Relaxed point defects in Ta2O5 (Pmmn)

Each is one defect in a periodic cell, named by the atoms that it adds and removes. Nearby atoms may have rearranged, and its site needn't be the most stable one. Unless it was free, the lattice is the bulk crystal's, which may come from another functional.

One interstitial F atom (FO80Ta32, charge +1), loosely relaxed in r2SCAN:
113
Lattice="-7.6732 0 7.7525 7.6732 0 7.7525 0 13.0035 0" pbc="T T T"
O 1.083 1.548 1.912
O 1.087 4.953 1.911
O -0.91 7.818 1.903
O -0.911 11.689 1.904
O 0.996 7.317 3.827
Ta -0.924 7.857 3.77
Ta 2.914 7.856 3.77
Ta -0.925 11.65 3.77
Ta 2.912 11.651 3.77
O 0.995 12.19 3.828
O -0.913 0.846 3.865
O 2.915 0.852 3.875
O -2.888 3.251 3.902
O -0.911 5.657 3.864
O 2.916 5.652 3.876
O -2.841 7.354 3.882
O -0.919 9.753 3.87
O 2.913 9.753 3.864
O -2.842 12.153 3.883
Ta -2.851 1.357 3.997
Ta 0.983 1.365 3.999
O 0.899 3.252 3.965
Ta -2.85 5.146 3.997
Ta 0.984 5.138 3.997
O -4.797 7.794 5.791
O -0.888 7.797 5.782
O 2.868 7.794 5.777
O -4.798 11.713 5.791
O -0.89 11.71 5.782
O 2.866 11.713 5.778
O -2.792 1.302 5.865
O 1.033 1.325 5.854
O 4.851 1.305 5.872
O -2.79 5.201 5.865
O 1.034 5.178 5.854
O 4.853 5.197 5.872
Ta -4.755 7.862 7.648
Ta -0.949 7.859 7.646
Ta 2.848 7.862 7.642
Ta -4.757 11.644 7.649
Ta -0.95 11.648 7.646
Ta 2.847 11.644 7.642
O -2.855 7.364 7.742
O 4.771 7.368 7.737
Ta 6.647 7.869 7.65
O -4.788 9.753 7.738
O -0.969 9.753 7.739
O 2.805 9.753 7.728
Ta 6.647 11.637 7.651
O -2.857 12.142 7.743
O 4.77 12.137 7.737
O -4.766 0.817 7.791
O -0.946 0.844 7.774
O 2.872 0.832 7.783
O 6.691 0.782 7.781
Ta -6.753 1.192 7.848
O -7.415 3.252 7.76
O -2.981 3.252 7.799
O 0.869 3.252 7.774
O 4.574 3.251 7.828
Ta -6.75 5.308 7.848
O -4.765 5.686 7.791
O -0.945 5.659 7.773
O 2.874 5.671 7.782
O 6.693 5.722 7.782
O -6.713 7.323 7.779
O 0.961 7.328 7.762
O 6.589 9.753 7.752
O -6.714 12.183 7.779
O 0.959 12.178 7.763
Ta -2.886 1.359 7.878
Ta 0.936 1.361 7.883
Ta 4.744 1.364 7.875
Ta -2.885 5.145 7.877
Ta 0.937 5.141 7.883
Ta 4.745 5.137 7.875
O -2.777 1.293 9.744
O 4.863 1.283 9.736
O -2.776 5.21 9.744
O 4.864 5.219 9.736
O -4.77 7.805 9.656
O -0.907 7.793 9.664
O 2.895 7.809 9.66
O -4.771 11.702 9.657
O -0.909 11.713 9.665
O 2.894 11.698 9.66
O 1.023 1.352 9.754
O 1.024 5.152 9.755
Ta -0.922 7.856 11.526
Ta 2.912 7.856 11.52
Ta -0.923 11.651 11.527
Ta 2.911 11.65 11.521
O -2.84 7.349 11.638
O 0.997 7.324 11.638
O -0.929 9.753 11.607
O 2.917 9.753 11.622
O -2.841 12.158 11.639
O 0.996 12.183 11.638
O -0.909 0.849 11.702
O 2.92 0.845 11.651
O -2.888 3.251 11.662
O 0.919 3.252 11.653
O -0.908 5.654 11.702
O 2.921 5.658 11.651
Ta -2.856 1.357 11.753
Ta 0.989 1.362 11.756
Ta -2.854 5.146 11.753
Ta 0.99 5.141 11.757
O -0.886 7.82 13.547
O -0.887 11.685 13.547
O 1.127 1.441 13.658
O 1.129 5.063 13.659
F -0.599 3.254 14.31

One interstitial F atom (FO160Ta64, charge -1), relaxed in r2SCAN:
225
Lattice="-15.3463 0 0 0 0 15.5051 -7.6732 13.0035 7.7525" pbc="T T T"
O -14.375 1.319 1.984
O -10.541 1.311 1.981
O -6.706 1.31 1.982
O -2.866 1.314 1.985
O -12.468 0.84 3.893
O -8.629 0.842 3.894
O -4.791 0.843 3.892
O -0.956 0.829 3.878
O -14.396 3.249 3.909
O -10.554 3.249 3.897
O -6.72 3.249 3.897
O -2.879 3.25 3.908
O -16.312 5.661 3.888
O -12.475 5.658 3.891
O -8.638 5.665 3.905
O -4.803 5.661 3.889
Ta -14.386 1.352 3.983
Ta -10.549 1.352 3.985
Ta -6.712 1.352 3.986
Ta -2.876 1.353 3.983
Ta -18.23 5.15 3.982
Ta -14.393 5.149 3.984
Ta -10.558 5.148 3.988
Ta -6.72 5.148 3.987
O -16.311 7.815 5.781
O -12.47 7.821 5.779
O -4.8 7.82 5.781
O -8.665 7.872 5.803
O -14.389 1.3 5.854
O -10.546 1.311 5.854
O -6.704 1.309 5.854
O -2.862 1.304 5.855
O -18.228 5.189 5.851
O -14.395 5.187 5.852
O -10.56 5.175 5.852
O -6.712 5.171 5.852
O -18.217 7.332 7.745
O -14.383 7.329 7.744
O -10.552 7.325 7.748
O -6.696 7.31 7.745
Ta -16.293 7.853 7.652
Ta -12.443 7.868 7.654
Ta -4.791 7.868 7.653
Ta -8.577 8.079 7.663
O -19.969 9.753 7.739
O -16.281 9.753 7.736
O -12.639 9.753 7.74
F -9.91 9.754 7.684
O -7.596 9.751 7.694
Ta -8.573 11.425 7.663
Ta -20.131 11.638 7.654
Ta -12.437 11.637 7.655
Ta -16.286 11.652 7.653
O -22.034 12.193 7.747
O -18.209 12.174 7.746
O -14.375 12.176 7.746
O -10.544 12.181 7.749
O -0.951 0.843 7.769
O -12.457 0.857 7.766
O -8.627 0.854 7.767
O -4.791 0.852 7.767
O -14.372 3.251 7.779
O -10.505 3.279 7.783
O -6.734 3.263 7.781
O -2.873 3.25 7.778
O -16.302 5.657 7.767
O -12.466 5.667 7.769
O -8.619 5.72 7.768
O -4.79 5.662 7.768
Ta -14.376 1.359 7.862
Ta -10.539 1.399 7.861
Ta -6.712 1.38 7.862
Ta -2.872 1.355 7.863
Ta -18.225 5.156 7.861
Ta -14.372 5.161 7.862
Ta -10.512 5.221 7.863
Ta -6.73 5.192 7.862
O -8.667 7.902 9.645
O -8.657 11.602 9.646
O -14.385 1.303 9.733
O -10.546 1.313 9.733
O -6.704 1.311 9.734
O -2.864 1.308 9.733
O -18.227 5.191 9.733
O -14.393 5.19 9.733
O -10.552 5.189 9.737
O -6.716 5.182 9.736
O -16.311 7.815 9.66
O -12.474 7.818 9.663
O -4.8 7.817 9.661
O -20.134 11.69 9.661
O -16.299 11.692 9.661
O -12.463 11.687 9.664
Ta -16.311 7.855 11.529
Ta -12.474 7.855 11.53
Ta -8.641 7.859 11.531
Ta -4.802 7.855 11.528
Ta -20.141 11.65 11.528
Ta -12.467 11.649 11.531
Ta -8.634 11.646 11.531
Ta -16.304 11.65 11.529
O -12.466 0.841 11.642
O -8.629 0.841 11.641
O -4.792 0.844 11.644
O -14.393 3.252 11.649
O -2.881 3.253 11.65
O -16.312 5.66 11.646
O -12.474 5.659 11.645
O -8.639 5.672 11.631
O -4.804 5.661 11.645
O -18.23 7.347 11.624
O -14.393 7.346 11.624
O -10.556 7.348 11.624
O -6.726 7.351 11.608
O -20.142 9.753 11.618
O -16.308 9.753 11.614
O -12.472 9.752 11.622
O -22.063 12.153 11.608
O -18.221 12.158 11.624
O -14.384 12.159 11.625
O -10.547 12.157 11.624
O -0.955 0.837 11.659
Ta -14.385 1.354 11.74
Ta -10.549 1.351 11.736
Ta -6.712 1.352 11.738
Ta -2.876 1.353 11.742
O -10.553 3.251 11.661
O -6.723 3.252 11.661
Ta -18.231 5.149 11.736
Ta -14.393 5.149 11.737
Ta -10.557 5.148 11.735
Ta -6.721 5.149 11.735
O -8.639 9.752 11.656
O -16.313 7.813 13.534
O -12.475 7.808 13.537
O -8.637 7.809 13.536
O -4.809 7.809 13.534
O -20.143 11.698 13.535
O -16.299 11.694 13.534
O -12.463 11.698 13.538
O -8.625 11.698 13.536
O -14.37 1.328 13.605
O -10.541 1.312 13.605
O -6.707 1.313 13.606
O -2.872 1.326 13.606
O -18.234 5.19 13.606
O -14.392 5.191 13.606
O -10.55 5.198 13.607
O -6.729 5.199 13.606
Ta -16.311 7.851 15.406
Ta -12.479 7.851 15.408
Ta -8.632 7.851 15.411
Ta -4.786 7.85 15.406
Ta -20.126 11.655 15.407
Ta -16.304 11.655 15.406
Ta -12.472 11.654 15.409
Ta -8.625 11.654 15.412
O -12.454 0.84 15.521
O -8.62 0.845 15.52
O -4.783 0.835 15.522
O -0.937 0.781 15.522
O -14.408 3.237 15.533
O -6.698 3.25 15.531
O -2.83 3.223 15.534
O -10.546 3.251 15.531
O -16.31 5.648 15.519
O -4.794 5.645 15.518
O -12.475 5.65 15.519
O -8.634 5.659 15.521
O -18.225 7.342 15.499
O -14.395 7.344 15.499
O -10.555 7.349 15.502
O -6.713 7.347 15.501
O -20.115 9.753 15.486
O -16.309 9.753 15.486
O -12.481 9.753 15.488
O -8.627 9.753 15.491
O -22.05 12.158 15.502
O -18.216 12.163 15.5
O -14.385 12.161 15.5
O -10.546 12.156 15.502
Ta -14.396 1.309 15.616
Ta -10.543 1.345 15.615
Ta -6.691 1.34 15.616
Ta -2.83 1.28 15.617
Ta -18.22 5.102 15.612
Ta -14.394 5.121 15.614
Ta -10.553 5.146 15.614
Ta -6.711 5.143 15.614
O -16.312 7.815 17.412
O -12.477 7.807 17.413
O -8.637 7.807 17.42
O -4.81 7.809 17.413
O -20.143 11.698 17.414
O -16.298 11.693 17.413
O -12.463 11.698 17.413
O -8.625 11.7 17.421
O -18.234 5.188 17.485
O -14.392 5.189 17.486
O -10.552 5.194 17.485
O -6.726 5.196 17.485
Ta -16.31 7.855 19.282
Ta -12.473 7.855 19.286
Ta -8.639 7.855 19.294
Ta -4.803 7.855 19.284
O -8.64 9.753 19.342
Ta -8.632 11.65 19.295
Ta -20.142 11.651 19.285
Ta -16.303 11.651 19.282
Ta -12.466 11.651 19.286
O -18.231 7.348 19.374
O -14.393 7.345 19.378
O -10.557 7.343 19.376
O -6.723 7.348 19.392
O -20.145 9.753 19.355
O -16.306 9.753 19.362
O -12.467 9.752 19.353
O -22.061 12.157 19.393
O -18.221 12.157 19.376
O -14.383 12.159 19.377
O -10.548 12.162 19.378
O -8.655 11.634 21.309
O -20.134 11.688 21.286
O -16.298 11.691 21.286
O -12.459 11.684 21.285
